Relaxed structures: amorphous Al55Si40B5 oxide

A learned potential made each cell by melting and quenching, and DFT then relaxed it at 0 K.

A cell of the glass, with its volume free (Al20B2O63Si15), relaxed in r2SCAN+rVV10:
100
Lattice="10.8015 0 0 0 10.8015 0 0 0 10.8015" pbc="T T T"
Al 6.568 9.443 -0.001
Si 0.576 4.48 0.278
Si 9.235 6.599 0.421
O 3.864 4.328 0.619
O 10.064 5.276 0.757
O 7.731 6.524 0.925
O 8.036 9.483 0.877
O 10.045 7.844 1.044
O 5.099 9.252 1.057
O 6.494 1.742 1.61
O 1.48 4.346 1.682
O 5.295 6.204 1.735
Al 4.46 7.701 1.687
Si 9.387 9.204 1.668
O 10.509 10.342 1.684
O 6.944 4.249 1.856
Al 3.292 5.108 2.062
Si 6.828 5.832 2.075
O 0.328 2.364 2.395
O 2.999 6.895 2.357
Al 4.947 10.174 2.575
Si 6.668 2.936 2.74
B 0.855 3.537 2.706
O 3.394 0.077 2.885
Al 0.036 0.742 2.868
O 8.869 8.897 3.237
O 4.729 8.5 3.341
O 7.268 6.383 3.507
O 8.006 2.807 3.649
B 2.377 10.377 3.609
O 5.411 2.987 3.689
O 3.294 4.405 3.695
O 6.267 10.419 3.664
O 9.341 0.618 3.823
O 0.811 4.124 3.916
O 1.261 0.284 4.066
Al 3.261 7.677 4.088
O 2.238 9.1 4.117
Al 7.959 10.191 4.203
Al 8.326 7.472 4.314
Si 8.763 1.886 4.707
O 9.779 6.764 4.846
Si 1.973 4.778 4.851
Al 4.471 3.647 5.02
O 2.654 6.316 5.049
Al 5.622 9.015 4.993
O 7.377 8.723 5.183
O 7.688 0.851 5.44
O 9.747 2.718 5.615
O 4.368 7.92 5.611
Al 1.199 9.845 5.705
O 2.775 3.773 5.931
O 4.974 5.125 5.967
Si 0.079 6.757 5.995
O 0.787 5.25 6.051
O 0.856 8.152 6.106
O 5.135 2.479 6.228
O 5.289 10.346 6.223
Al 6.189 1.075 6.304
Al 3.871 6.486 6.477
O 2.642 10.358 6.502
O 10.679 10.742 6.502
O 7.606 6.129 7.003
Al 10.245 2.911 7.244
Al 6.145 5.334 7.275
Si 3.971 10.399 7.345
O 10.187 6.702 7.489
Al 2.331 4.171 7.6
O 2.592 5.988 7.839
O 6.82 1.586 7.875
O 5.056 6.628 7.914
Si 10.226 0.098 8.047
O 1.031 3.056 7.988
O 4.24 0.95 8.134
O 9.321 1.58 8.069
Al 5.119 2.505 8.112
O 9.029 3.959 8.112
Al 8.837 5.758 8.083
O 6.495 3.877 8.225
O 4.136 9.067 8.278
Si 7.861 2.72 8.518
O 9.545 9.517 8.556
O 3.714 3.668 8.66
Al 10.311 7.992 8.739
Si 4.83 7.815 9.012
O 0.616 0.479 9.06
Si 2.206 6.661 9.339
O 1.136 7.829 9.287
Al 1.118 2.021 9.573
O 9.169 6.769 9.59
O 6.196 8.125 9.744
O 3.627 7.193 10.019
O 5.235 2.494 10.124
O 7.801 2.517 10.137
O 1.558 5.359 10.097
O 6.397 0.235 10.246
Si 3.764 3.209 10.307
O 0.096 3.127 10.439
O 2.593 2.156 10.459
Si 6.54 1.706 10.779

A cell of the glass, with its volume free (Al20B2O61Si14), relaxed in r2SCAN+rVV10:
97
Lattice="10.7724 0 0 0 10.7724 0 0 0 10.7724" pbc="T T T"
Si 9.839 8.567 0.017
O 6.281 0.947 0.122
O 2.137 6.197 0.097
O 3.232 8.842 0.068
O 10.631 1.687 0.294
O 6.815 3.499 0.282
Si 9.194 5.706 0.505
Al 1.87 7.88 0.531
O 9.866 7.145 0.844
O 9.297 9.708 0.99
Si 6.834 2.088 1.102
O 1.904 3.761 1.305
O 8.339 1.844 1.658
Si 9.928 1.768 1.759
O 8.899 5.061 1.997
O 7.112 8.416 2.125
O 1.562 7.982 2.215
O 5.966 2.188 2.449
O 10.382 3.247 2.549
Al 8.657 9.102 2.492
B 10.006 4.591 2.593
O 4.569 7.584 2.779
O 10.432 0.766 2.875
Al 1.429 3.725 2.937
O 0.281 5.316 3.155
Si 6.065 7.91 3.225
Al 3.027 8.299 3.213
O 9.892 8.171 3.324
Al 0.568 7.117 3.575
O 3.255 9.951 3.604
O 5.956 4.162 3.887
Si 5.817 2.524 4.03
O 6.803 6.687 4.032
O 1.631 2.181 4.101
O 8.304 9.896 4.124
O 2.732 4.291 4.154
O 4.217 2.022 4.308
O 2.273 7.066 4.279
O 6.186 0.623 4.352
O 5.93 9.169 4.369
Al 4.568 10.567 4.416
Al 0.346 0.898 4.487
B 7.024 10.16 4.679
Si 6.143 5.452 4.844
Si 2.917 2.806 4.909
Al 9.903 9.066 4.873
O 0.505 10.048 5.015
Al 3.089 5.785 5.062
O 10.736 7.222 5.348
O 4.735 5.911 5.425
O 6.35 2.545 5.667
O 10.329 1.694 5.804
O 7.091 5.076 6.129
O 7.114 10.314 6.161
O 4.398 0.154 6.257
Al 6.027 0.958 6.432
O 3.004 3.013 6.487
O 3.329 8.58 6.473
O 0.464 4.047 6.636
O 9.3 8.73 6.599
O 2.452 5.758 6.736
Si 10.275 7.362 6.866
Si 10.252 2.809 6.953
Al 7.064 3.343 7.149
O 8.744 3.265 7.121
Al 7.759 9.177 7.312
Si 3.548 9.941 7.301
Al 1.985 4.148 7.409
Al 2.511 7.365 7.362
Al 7.717 5.949 7.538
O 9.428 6.216 7.544
O 7.067 7.586 7.825
O 0.813 7.945 7.755
O 6.348 1.772 7.957
O 2.165 10.396 7.976
O 0.078 2.331 8.448
O 6.911 4.616 8.522
O 4.54 9.665 8.575
Al 0.818 9.59 8.682
O 3.548 7.219 8.841
O 7.237 9.964 8.794
O 10.305 10.635 9.04
O 2.305 4.426 9.147
Al 7.035 0.862 9.339
Si 10.073 1.39 9.532
O 8.518 1.689 9.534
Al 7.17 8.301 9.531
O 8.901 8.207 9.555
Si 4.302 8.522 9.714
Al 3.45 5.676 9.789
Si 6.553 4.769 10.142
O 5.029 5.23 10.22
O 5.69 8.03 10.306
O 0.646 8.706 10.29
O 7.728 5.88 10.543
O 10.322 4.814 10.556
Al 1.278 4.579 10.709

A cell of the glass, with its volume free (Al20B2O63Si15), relaxed in r2SCAN+rVV10:
100
Lattice="10.6318 0 0 0 10.6318 0 0 0 10.6318" pbc="T T T"
B 8.029 2.546 0.068
Al 1.264 8.351 0.162
O 8.855 5.353 0.428
O 9.634 10.014 0.373
Si 3.823 2.333 0.464
Si 4.33 7.934 0.526
O 4.418 6.348 0.612
O 0.114 1.548 0.78
Si 0.963 2.944 0.812
O 4.517 3.842 0.826
O 7.232 9.833 0.96
O 4.722 1.187 1.134
O 0.672 6.83 1.09
Al 6.394 0.819 1.339
O 2.428 2.491 1.272
O 8.344 2.999 1.322
Si 8.704 9.483 1.585
Si 9.211 4.314 1.662
O 9.129 7.865 1.671
O 0.159 3.963 1.786
O 4.148 8.592 2.014
B 4.687 4.173 2.284
Si 0.027 7.538 2.384
O 0.777 8.97 2.363
O 5.953 3.947 2.684
O 6.883 1.181 3.036
O 3.631 4.435 3.048
O 8.728 4.927 3.05
O 8.973 10.028 3.108
O 6.285 9.213 3.449
Si 4.726 8.869 3.521
O 0.715 1.008 3.613
O 10.407 6.772 3.749
Al 0.205 10.043 3.71
Al 6.279 2.689 3.806
Si 9.06 5.968 4.214
O 3.963 10.17 4.227
Al 7.321 10.395 4.163
O 4.527 2.246 4.308
O 4.485 7.537 4.448
Al 3.299 3.609 4.57
O 7.739 6.751 4.625
O 9.715 2.795 4.715
Si 0.498 2.029 4.859
O 1.723 3.062 4.861
O 0.574 9.126 5.116
Si 4.383 0.807 5.155
O 7.117 3.108 5.292
O 6.015 0.63 5.505
O 9.357 5.295 5.716
O 8.031 9.85 5.703
Si 4.856 7.272 6.006
Al 8.853 3.384 6.109
O 3.781 4.406 6.068
O 0.346 1.103 6.214
Al 7.615 6.114 6.285
O 3.594 1.153 6.486
Al 6.745 1.875 6.545
O 5.836 5.997 6.454
O 5.678 8.597 6.48
Si 0.658 8.774 6.666
O 3.501 6.928 6.815
O 0.076 7.257 6.945
Si 7.197 9.058 6.86
O 8.398 1.737 7.025
Al 9.692 0.549 7.205
Si 3.149 5.367 7.211
O 7.99 7.623 7.173
Al 10.606 5.46 7.253
O 10.142 3.701 7.379
O 7.608 4.578 7.351
O 1.962 9.142 7.507
O 9.983 9.468 7.527
O 5.599 2.623 7.639
O 1.641 5.196 7.568
Al 5.772 4.466 7.683
Al 4.186 1.519 8.124
Al 9.463 7.823 8.275
O 7.202 9.875 8.265
O 4.168 5.015 8.49
O 9.465 5.924 8.671
O 4.153 10.581 8.827
O 10.275 1.086 8.91
Al 10.303 2.892 8.877
Al 2.8 9.595 8.938
Al 8.128 4.847 9.177
O 3.64 2.441 9.516
O 6.392 4.894 9.455
O 8.656 3.172 9.592
O 0.086 7.881 9.624
O 8.268 7.883 9.772
Al 7.005 9.088 9.835
O 0.871 3.505 9.937
Al 4.806 5.078 10.18
O 5.47 8.496 10.221
O 1.422 10.122 10.157
Si 0.074 0.377 10.335
O 2.945 8.274 10.273
O 7.154 1.564 10.564
Al 9.559 6.901 10.587

A cell of the glass, with its volume free (Al21BO63Si15), relaxed in r2SCAN+rVV10:
100
Lattice="10.5601 0 0 0 10.5601 0 0 0 10.5601" pbc="T T T"
Si 1.147 4.873 0.002
O 3.021 0.369 0.296
O 5.646 1.856 0.268
O 8.415 8.219 0.332
Al 6.818 9.194 0.492
O 2.164 3.751 0.583
O 5.105 9.676 0.812
O 0.477 1.577 0.904
O 4.732 4.245 1.033
Al 1.557 7.633 1.143
Al 9.823 2.782 1.202
O 7.095 5.355 1.204
O 1.209 5.944 1.194
O 7.57 0.182 1.272
Al 4.539 0.804 1.276
Si 3.252 3.799 1.723
O 0.208 8.492 1.866
O 3.431 2.204 2.055
Si 5.826 5.027 2.11
Al 8.976 8.071 2.132
O 5.126 6.483 2.345
O 7.09 8.294 2.31
O 9.925 3.872 2.648
O 2.598 7.649 2.63
Si 8.113 0.319 2.807
O 9.076 6.49 2.81
O 1.69 0.288 2.941
O 8.863 1.749 2.939
O 3.072 4.648 3.017
O 4.402 0.439 3.135
O 9.232 9.728 3.14
Al 0.518 9.576 3.231
Si 2.932 1.2 3.321
Si 6.031 7.476 3.295
O 6.05 4.093 3.374
Si 9.88 5.308 3.492
Al 2.293 6.092 3.53
O 5.012 8.6 3.885
O 6.955 0.169 3.954
O 0.713 5.776 4.076
Al 3.124 8.45 4.16
Al 9.418 2.816 4.294
O 6.563 6.531 4.472
O 1.293 8.854 4.616
O 2.846 2.011 4.664
Al 5.118 10.216 4.668
O 9.101 4.549 4.821
O 3.177 6.861 4.95
Al 6.048 4.886 4.965
O 0.373 2.699 5.07
O 3.49 9.784 5.332
Al 7.63 0.203 5.627
O 4.513 4.868 5.736
O 8.321 1.843 5.772
Si 1.636 2.058 5.797
O 8.513 9.345 5.96
Al 1.863 9.61 6.149
O 5.968 0.091 6.233
O 6.857 3.917 6.159
O 1.216 0.615 6.332
Si 3.597 6.006 6.313
O 8.49 6.627 6.42
Al 9.244 5.104 6.547
O 2.19 5.536 6.851
Si 8.166 8.093 6.904
Si 7.579 2.777 6.977
O 2.382 2.896 6.955
O 6.57 8.176 7.253
O 4.344 6.852 7.494
O 1.766 8.569 7.491
O 0.003 5.362 7.594
O 8.757 3.675 7.728
B 1.306 5.415 7.852
Al 5.662 0.296 8.034
O 4.129 1.121 8.141
O 6.887 1.806 8.1
Si 5.356 7.828 8.23
Si 3.129 2.379 8.295
O 8.935 8.38 8.318
O 4.631 9.251 8.618
O 4.005 3.557 8.959
Al 1.262 8.663 9.089
O 1.848 2.001 9.226
O 1.749 5.356 9.161
Al 8.672 4.062 9.497
O 6.732 4.299 9.463
O 8.547 6.003 9.531
O 6.833 10.284 9.474
Si 9.215 7.513 9.625
O 5.941 7.307 9.697
O 0.773 10.199 9.706
O 0.215 7.497 9.902
Al 5.314 3.421 10.009
Al 6.886 5.917 10.15
Al 3.809 9.429 10.2
Al 7.276 1.238 10.283
O 2.559 8.25 10.348
Si 1.447 0.928 10.352
O 8.453 2.525 10.547
O 10.234 4.137 10.471

A cell of the glass, with its volume free (Al20B2O63Si15), relaxed in r2SCAN+rVV10:
100
Lattice="11.0875 0 0 0 11.0875 0 0 0 11.0875" pbc="T T T"
Al 0.16 10.706 0.076
O 8.341 4.815 0.251
Al 9.538 8.02 0.327
O 6.452 0.999 0.409
O 3.97 10.573 0.351
Al 5.737 10.552 0.377
Al 2.872 1.17 0.609
O 1.808 10.686 0.648
Si 6.981 5.471 0.703
B 2.892 9.789 0.656
O 2.775 8.493 0.949
Al 9.596 3.858 1.002
Si 4.097 4.851 0.951
O 6.077 8.856 0.995
O 5.816 4.239 1.083
Al 6.6 2.502 1.181
O 8.603 9.244 1.449
O 4.132 1.814 1.615
O 8.369 2.678 1.624
O 4.138 6.337 1.602
O 9.966 6.983 1.556
O 10.531 0.001 1.718
O 2.909 4.089 1.651
O 1.375 1.868 1.751
O 7.104 6.496 1.895
O 10.912 4.477 2.186
Si 3.02 7.403 2.184
Al 7.217 8.174 2.174
Al 1.393 3.623 2.256
O 1.633 6.668 2.548
Si 9.292 10.261 2.535
Si 0.549 0.839 2.728
Al 11.012 6.268 2.68
O 6.282 2.089 2.933
Si 4.821 1.348 2.977
O 5.002 10.837 2.973
O 8.306 0.214 3.188
Al 8.084 1.937 3.22
O 3.724 8.234 3.356
O 1.498 10.948 3.523
O 10.114 9.342 3.568
O 10.674 1.686 3.707
O 7.745 8.23 3.858
O 1.625 3.47 4.056
Al 4.397 9.63 4.06
O 3.96 1.918 4.222
O 10.207 6.752 4.198
O 8.377 3.203 4.288
Si 9.359 8.09 4.312
Al 0.283 2.623 5.017
Si 2.863 2.786 4.983
O 5.641 9.369 5.305
O 3.392 10.439 5.31
Al 1.711 10.881 5.275
O 1.744 1.683 5.659
Si 8.673 3.345 5.84
O 3.549 3.978 5.771
O 9.016 8.636 5.829
Al 7.096 8.535 5.882
O 10.285 3.422 6.03
O 6.559 6.895 6.131
O 0.636 9.897 6.147
O 7.891 4.625 6.393
O 8.038 2.056 6.598
Al 4.478 9.907 6.585
Al 10.168 9.648 6.803
Si 7.021 5.734 7.097
O 3.638 8.57 7.218
O 9.629 0.1 7.258
Al 3.923 4.459 7.373
O 7.156 9.263 7.537
O 5.175 11.017 7.678
Si 8.721 1.268 7.841
O 5.707 5.053 7.91
O 3.44 6.014 8.092
O 8.048 6.397 8.194
O 10.093 8.436 8.178
O 3.396 3.168 8.325
Si 3.343 7.622 8.424
Si 6.519 10.496 8.386
O 7.538 0.607 8.727
O 9.521 2.39 8.696
O 1.081 2.838 8.768
Si 8.993 7.398 8.948
B 2.426 2.651 9.112
O 1.953 7.957 9.151
Al 4.931 5.823 9.4
Al 0.306 8.042 9.428
O 4.668 7.627 9.466
Si 10.867 2.323 9.609
O 10.2 6.803 9.905
O 6.121 9.847 9.85
O 11.005 0.751 9.978
O 2.723 1.919 10.211
O 8.132 8.103 10.181
Al 6.226 8.131 10.386
O 3.994 4.859 10.46
O 6.306 6.268 10.518
O 10.841 9.083 10.767
O 10.68 3.193 10.945

A cell of the glass, with its volume free (Al20B2O61Si14), relaxed in r2SCAN+rVV10:
97
Lattice="10.48 0 0 0 10.48 0 0 0 10.48" pbc="T T T"
O 1.39 0.779 0.478
O 9.444 8.098 0.666
Al 5.042 5.341 0.799
O 9.29 0.871 1.038
Si 3.006 2.849 1.012
O 1.561 3.583 1.034
O 9.479 3.645 0.955
O 4.153 3.93 1.057
Si 7.715 0.718 1.299
Si 3.194 7.53 1.478
O 7.035 2.053 1.884
O 6.395 4.995 1.882
O 2.184 6.298 1.86
O 4.669 6.836 1.905
Si 0.25 3.68 2.003
Al 8.468 8.456 2.107
O 2.482 8.764 2.219
O 7.503 9.891 2.196
O 3.063 1.962 2.433
Al 6.682 3.477 2.73
O 0.2 5.094 2.829
Al 6.126 6.438 2.934
O 7.509 7.354 2.965
O 0.33 2.549 3.134
Si 1.52 5.902 3.284
Al 1.087 8.892 3.28
Al 1.634 1.491 3.489
O 9.693 8.684 3.456
O 5.131 0.266 3.673
Al 4.329 1.749 3.701
O 5.313 3.173 3.923
O 1.211 10.418 3.969
O 7.538 4.141 4.138
O 2.538 5.119 4.249
O 1.21 7.287 4.182
O 5.428 5.901 4.45
Al 6.226 10.194 4.85
O 2.882 1.762 4.865
Si 9.111 8.843 5.004
O 8.099 10.148 5.08
Al 5.957 4.331 5.196
Al 3.821 5.814 5.171
Al 8.654 3.999 5.43
O 9.928 5.119 5.634
O 3.294 7.448 5.715
O 5.649 8.748 5.698
O 8.31 7.739 5.916
O 0.035 8.866 5.887
O 6.285 1.079 6.025
O 9.112 2.425 5.973
Al 1.404 7.577 6.04
O 4.453 4.596 6.284
O 3.551 10.09 6.294
Si 2.892 1.076 6.352
Si 4.247 8.629 6.428
Al 8.085 0.983 6.488
B 0.48 4.85 6.452
O 7.202 4.226 6.609
O 0.851 3.638 6.934
O 1.175 6.013 6.932
O 1.414 0.961 7.008
O 3.816 2.086 7.242
Al 10.442 2.114 7.207
O 9.586 0.484 7.26
Al 0.465 9.869 7.386
Si 7.919 7.895 7.49
O 1.763 8.615 7.469
Al 5.546 1.532 7.624
Al 3.925 3.863 7.81
O 6.644 6.946 7.78
O 7.398 1.911 7.949
O 7.53 9.441 7.936
O 4.267 7.987 8.009
Si 7.11 3.504 8.107
O 5.521 3.315 8.421
O 5.288 0.1 8.504
O 9.177 7.505 8.461
O 2.885 4.819 8.747
Al 1.405 5.669 8.765
Si 5.521 7.263 8.935
O 10.113 2.279 9.128
Al 2.623 8.498 9.059
O 8.068 4.079 9.24
O 10.434 9.665 9.23
Si 6.523 9.878 9.208
O 10.475 4.92 9.333
O 2.741 10.192 9.328
O 1.094 7.327 9.519
O 5.322 5.886 9.681
Si 10.101 8.084 9.686
Si 9.569 3.731 9.813
O 6.129 8.442 9.877
B 2.511 0.716 10.174
Al 10.327 0.75 10.194
O 3.329 1.848 10.244
O 7.149 0.384 10.277
O 3.44 7.735 10.399
